Relaxed structures: P63/mmc C(0001) on R-3 MgPdF6(0001)

8 cells of C(0001) on 2 of MgPdF6(0001), with [11-20] along [11-20]; the film is strained by −1.1% and −1.1% in the plane and +0.3% along its normal. The learned potential PET-MAD placed the film on the substrate, for up to three pairs of terminations. DFT then relaxed up to 6 Å on each side of the interface, with the rest of the substrate held and the rest of the film rigid, and the same atoms of each slab alone.

The interface (64 C, 48 F, 8 Mg and 8 Pd atoms), relaxed in r2SCAN+rVV10:
128
Lattice="-2.4295 4.208 0 -7.2885 -4.208 0 0 0 43.2" pbc="T T F"
F -3.874 -1.427 7.032
F -6.688 -0.124 7.003
F -6.54 -2.769 7.067
F -1.579 -0.012 7.115
F -3.978 1.546 7.059
F -1.639 2.712 7.078
Mg -4.817 -2.774 7.991
Pd -7.424 -1.48 8.134
Pd -4.732 2.854 8.138
F -5.697 -1.439 9.205
F -8.123 0.014 9.212
F -5.665 1.364 9.196
F -3.245 -0.092 9.321
F -3.226 2.847 9.326
F -8.089 -2.795 9.352
Mg -4.823 0.008 10.458
Mg -0.026 -0.008 10.497
F -6.415 -2.854 11.595
F -4.123 -1.433 11.595
F -6.468 0.08 11.595
F -1.609 0.08 11.595
F -3.986 1.354 11.595
F -1.694 2.775 11.595
Pd -4.859 -2.805 12.711
Pd -2.429 1.403 12.711
F -5.679 -1.482 13.826
F -8.024 0.031 13.826
F -3.165 0.031 13.826
F -5.732 1.451 13.826
F -0.874 1.451 13.826
F -3.25 2.726 13.826
Mg -7.289 -1.403 14.964
Mg -2.429 -1.403 14.964
F -6.553 -2.836 16.102
F -8.898 -1.323 16.102
F -4.039 -1.323 16.102
F -6.415 -0.049 16.102
F -1.556 -0.049 16.102
F -4.123 1.372 16.102
Pd -4.859 0 17.218
Pd 0 0 17.218
F -5.597 -1.357 18.349
F -8.161 0.036 18.331
F -3.305 0.038 18.338
F -0.801 1.345 18.305
F -3.167 2.832 18.324
F -5.692 1.306 18.365
Mg -4.909 -2.809 19.491
Mg -2.389 1.4 19.455
F -6.499 -2.721 20.607
F -1.588 0.01 20.578
F -1.635 2.766 20.631
F -4.01 -1.392 20.697
F -6.514 0.019 20.721
F -4.006 1.343 20.656
Pd -7.407 -1.453 21.796
Pd -2.291 -1.318 21.788
Mg -4.874 -0.01 21.859
F -5.816 -1.361 22.88
F -8.148 -0.163 22.925
F -3.254 -0.026 22.912
F -0.829 1.424 22.866
F -5.48 1.496 22.91
F -3.243 2.914 22.91
C -7.244 -4.173 25.713
C -6.03 -3.474 25.722
C -8.461 -2.069 25.717
C -6.034 -2.072 25.732
C -3.604 -2.069 25.742
C -7.248 -1.369 25.725
C -4.821 -1.37 25.739
C -2.39 -1.367 25.735
C -7.244 0.034 25.729
C -4.815 0.034 25.741
C -2.382 0.037 25.731
C -6.032 0.734 25.74
C -3.601 0.736 25.737
C -1.17 0.736 25.716
C -3.603 2.139 25.73
C -2.388 2.839 25.718
C -7.238 -2.79 29.088
C -8.453 -2.088 29.087
C -6.024 -2.088 29.088
C -8.452 -0.685 29.087
C -6.022 -0.685 29.089
C -3.593 -0.687 29.09
C -9.668 0.015 29.086
C -7.238 0.016 29.088
C -4.808 0.014 29.09
C -2.379 0.015 29.088
C -7.238 1.419 29.089
C -4.808 1.417 29.09
C -2.378 1.418 29.088
C -6.023 2.118 29.09
C -3.594 2.119 29.088
C -3.593 3.522 29.088
C -8.373 -2.035 32.458
C -5.943 -2.034 32.458
C -7.158 -1.333 32.458
C -4.728 -1.333 32.458
C -9.587 0.069 32.458
C -7.158 0.069 32.458
C -4.728 0.069 32.458
C -2.299 0.069 32.458
C -8.373 0.771 32.458
C -5.943 0.771 32.458
C -3.514 0.771 32.458
C -1.084 0.771 32.458
C -5.943 2.173 32.458
C -3.514 2.173 32.458
C -4.728 2.875 32.458
C -2.299 2.875 32.458
C -7.128 -2.725 35.98
C -8.342 -2.024 35.981
C -5.913 -2.024 35.981
C -8.343 -0.621 35.98
C -5.913 -0.621 35.98
C -3.484 -0.621 35.98
C -9.557 0.08 35.981
C -7.128 0.08 35.981
C -4.698 0.08 35.981
C -2.269 0.08 35.981
C -7.128 1.483 35.98
C -4.699 1.483 35.98
C -2.269 1.483 35.98
C -5.913 2.184 35.981
C -3.484 2.184 35.981
C -3.484 3.587 35.98

The slab of R-3 MgPdF6(0001) alone (48 F, 8 Mg and 8 Pd atoms), relaxed in r2SCAN+rVV10:
64
Lattice="-2.4295 4.208 0 -7.2885 -4.208 0 0 0 30.24" pbc="T T F"
F -6.54 -2.769 7.221
F -3.874 -1.427 7.186
F -6.688 -0.124 7.157
F -3.978 1.546 7.213
F -1.639 2.712 7.232
F -1.579 -0.012 7.269
Mg -4.817 -2.774 8.145
Pd -7.424 -1.48 8.288
Pd -4.732 2.854 8.292
F -5.665 1.364 9.35
F -5.697 -1.439 9.359
F -8.123 0.014 9.366
F -8.089 -2.795 9.506
F -3.245 -0.092 9.475
F -3.226 2.847 9.48
Mg -4.823 0.008 10.612
Mg -0.026 -0.008 10.651
F -6.415 -2.854 11.749
F -4.123 -1.433 11.749
F -6.468 0.08 11.749
F -1.609 0.08 11.749
F -3.986 1.354 11.749
F -1.694 2.775 11.749
Pd -4.859 -2.805 12.865
Pd -2.429 1.403 12.865
F -5.679 -1.482 13.98
F -8.024 0.031 13.98
F -3.165 0.031 13.98
F -5.732 1.451 13.98
F -0.874 1.451 13.98
F -3.25 2.726 13.98
Mg -7.289 -1.403 15.118
Mg -2.429 -1.403 15.118
F -6.553 -2.836 16.256
F -8.898 -1.323 16.256
F -4.039 -1.323 16.256
F -6.415 -0.049 16.256
F -1.556 -0.049 16.256
F -4.123 1.372 16.256
Pd -4.859 0 17.371
Pd 0 0 17.371
F -5.585 -1.358 18.504
F -8.152 0.041 18.47
F -3.317 0.046 18.503
F -5.683 1.306 18.519
F -0.807 1.343 18.454
F -3.181 2.829 18.466
Mg -2.392 1.415 19.602
Mg -4.903 -2.821 19.663
F -6.498 -2.726 20.73
F -1.626 -0.028 20.692
F -1.627 2.782 20.724
F -4.025 -1.372 20.881
F -6.474 0.042 20.895
F -4.018 1.387 20.86
Pd -7.42 -1.457 21.927
Pd -4.716 2.883 21.929
Mg -4.901 -0.037 22.119
F -0.883 1.405 22.925
F -5.859 -1.399 23.047
F -8.171 -0.157 23.013
F -3.155 -0.027 22.992
F -3.199 2.907 22.962
F -5.436 1.543 23.083

The strained slab of P63/mmc C(0001) alone (64 C atoms), relaxed in r2SCAN+rVV10:
64
Lattice="-2.4295 4.208 0 -7.2885 -4.208 0 0 0 24" pbc="T T F"
C -8.477 -2.093 6.742
C -6.048 -2.092 6.743
C -7.262 -1.391 6.743
C -4.833 -1.392 6.743
C -9.691 0.011 6.743
C -7.262 0.012 6.743
C -4.832 0.011 6.742
C -2.403 0.011 6.743
C -8.477 0.713 6.743
C -6.047 0.712 6.743
C -3.618 0.712 6.743
C -1.188 0.713 6.743
C -6.047 2.115 6.743
C -3.618 2.115 6.743
C -4.833 2.817 6.744
C -2.403 2.816 6.743
C -7.224 -4.171 10.264
C -7.224 -2.768 10.264
C -4.795 -2.768 10.264
C -8.439 -2.067 10.264
C -6.009 -2.067 10.264
C -3.58 -2.067 10.264
C -8.439 -0.665 10.264
C -6.009 -0.664 10.264
C -3.58 -0.665 10.264
C -1.15 -0.664 10.264
C -7.224 0.037 10.264
C -4.795 0.037 10.265
C -2.365 0.037 10.264
C -4.794 1.44 10.264
C -2.365 1.44 10.264
C -3.58 2.141 10.265
C -8.418 -2.07 13.734
C -5.989 -2.07 13.734
C -7.203 -1.368 13.735
C -4.774 -1.368 13.735
C -9.633 0.034 13.734
C -7.203 0.034 13.734
C -4.774 0.034 13.734
C -2.344 0.034 13.734
C -8.418 0.736 13.735
C -5.989 0.736 13.735
C -3.559 0.736 13.735
C -1.13 0.736 13.735
C -5.989 2.138 13.734
C -3.559 2.138 13.734
C -4.774 2.84 13.735
C -2.344 2.84 13.735
C -7.174 -2.76 17.257
C -8.388 -2.059 17.258
C -5.958 -2.059 17.258
C -8.388 -0.656 17.257
C -5.959 -0.656 17.257
C -3.529 -0.656 17.257
C -9.603 0.045 17.258
C -7.173 0.045 17.258
C -4.744 0.045 17.258
C -2.314 0.045 17.258
C -7.174 1.448 17.257
C -4.744 1.448 17.257
C -2.315 1.448 17.257
C -5.958 2.149 17.258
C -3.529 2.149 17.258
C -3.529 3.552 17.257
